Pt3B2 (Imma)

Pt3B2 was built from Ir3B2 (Imma; itself a constructed crystal) by replacing Ir by Pt.

How was it computed?
VASP relaxed the cell in r2SCAN, with PBE PAW potentials (B, Pt), a 520 eV cutoff, Gaussian smearing of 0.1 eV. A copy was also relaxed with PBEsol (VASP) and the machine-learned potential PET-OMat-S.

Computing times, on virtual CPUs of a shared Intel Xeon server
Method | k-points | One run
r2SCAN (VASP) | 11×11×11 | not given
r2SCAN (GPAW) | 11×11×11 | 49 min on 8 CPUs
PBEsol (VASP) | 11×11×11 | not given
PET-OMat-S | n/a | under 1 s on 1 CPU
One run is the wall time to compute the 10-atom cell from scratch, at fixed geometry with those k-points, plus any analysis of its bands, orbitals and charges, which differs between methods.

A machine-learned potential finds that this structure, once disturbed, distorts and gains at least 39 meV per atom. The density of states is a broadened average over interpolated bands, and can be 20% or more from the value at the Fermi level itself.

What does the calculation predict?
Formation energy (eV/atom): r2SCAN gives −0.124, PBEsol gives −0.116, PET-OMat-S gives −0.122
Volume per atom (Å³): r2SCAN gives 12.70, PBEsol gives 12.44, PET-OMat-S gives 12.82
Density of states at E_F (states/eV per atom): r2SCAN gives 0.36, PBEsol gives 0.38

It has no band gap in r2SCAN, and the states at the Fermi level are mainly Pt d.

What is known of its stability?
At 0 K, PET-OMat-S finds it unstable against strain.

Where are the atoms?
The crystal is orthorhombic (Imma). Its primitive cell in fractional coordinates:
a, b, c = 3.153, 5.435, 8.048 Å; α, β, γ = 109.73°, 101.29°, 90°
B 0.5639 0.3139 0.1277
B 0.4361 0.6861 0.8723
B 0.1295 0.8795 0.2589
B 0.8705 0.1205 0.7411
Pt 0 0.5 0
Pt 0 0 0
Pt 0.6715 0.1709 0.343
Pt 0.3285 0.8291 0.657
Pt 0.6715 0.6721 0.343
Pt 0.3285 0.3279 0.657